Relaxed structures: F-43m GaAs(110) on P-4m2 AlInAs2(100) [zincblende (110)]

1 cell of GaAs(110) on 1 of AlInAs2(100), with [1-10] along [010]; the film is strained by +4.4% and +3.6% in the plane and −1.8% along its normal. The learned potential PET-MAD placed the film on the substrate, for up to three pairs of terminations. DFT then relaxed up to 6 Å on each side of the interface, with the rest of the substrate held and the rest of the film rigid, and the same atoms of each slab alone.

The strained slab of F-43m GaAs(110) alone (12 As and 12 Ga atoms), relaxed in r2SCAN+rVV10:
24
Lattice="4.1398 0 0 0 5.8982 0 0 0 35.84" pbc="T T F"
As 2.063 4.395 6.961
Ga 4.133 5.564 7.617
Ga 2.065 3.034 9.028
As 4.136 1.604 9.09
As 2.066 4.508 11.044
Ga 4.136 0.061 11.065
As 4.135 1.574 13.017
Ga 2.065 3.018 13.017
Ga 4.135 0.069 14.978
As 2.066 4.523 14.977
As 4.135 1.574 16.938
Ga 2.065 3.018 16.939
Ga 4.135 0.069 18.9
As 2.066 4.523 18.899
As 4.135 1.574 20.86
Ga 2.065 3.018 20.861
Ga 4.135 0.069 22.822
As 2.066 4.523 22.821
As 4.138 1.552 24.792
Ga 2.067 3.008 24.774
As 2.07 4.543 26.745
Ga 0.001 0.078 26.815
Ga 2.065 2.614 28.239
As 4.136 1.434 28.888

The interface (6 Al, 24 As, 12 Ga and 6 In atoms), relaxed in r2SCAN+rVV10:
48
Lattice="4.1398 0 0 0 5.8982 0 0 0 60.48" pbc="T T F"
As 4.136 1.471 6.816
Al 2.066 2.555 7.559
In 0.002 0.035 9.048
As 2.07 4.321 9.226
As 0 1.577 11.213
Al 2.07 2.933 11.269
In 0 0 13.312
As 2.07 4.297 13.312
As 0 1.601 15.382
Al 2.07 2.949 15.382
In 0 0 17.451
As 2.07 4.297 17.451
As 0 1.601 19.521
Al 2.07 2.949 19.521
In 0 0 21.591
As 2.07 4.297 21.591
As 0 1.601 23.661
Al 2.07 2.949 23.661
In 0.004 0.003 25.733
As 2.073 4.3 25.72
As 4.137 1.604 27.804
Al 2.067 2.946 27.778
As 2.067 4.31 29.825
In 4.137 0.017 29.89
Ga 2.066 3.002 31.914
As 4.135 1.602 31.98
Ga 4.137 0.077 33.9
As 2.066 4.541 33.857
As 4.136 1.589 35.844
Ga 2.068 3.034 35.825
Ga 4.135 0.08 37.793
As 2.066 4.534 37.792
As 4.136 1.585 39.753
Ga 2.065 3.029 39.754
Ga 4.135 0.08 41.714
As 2.066 4.534 41.714
As 4.136 1.585 43.675
Ga 2.065 3.029 43.675
Ga 4.135 0.08 45.636
As 2.066 4.534 45.636
As 4.136 1.585 47.597
Ga 2.065 3.029 47.597
Ga 4.138 0.07 49.549
As 2.068 4.511 49.568
As 0.001 1.604 51.521
Ga 2.072 3.038 51.591
Ga 4.136 5.574 53.015
As 2.067 4.393 53.664
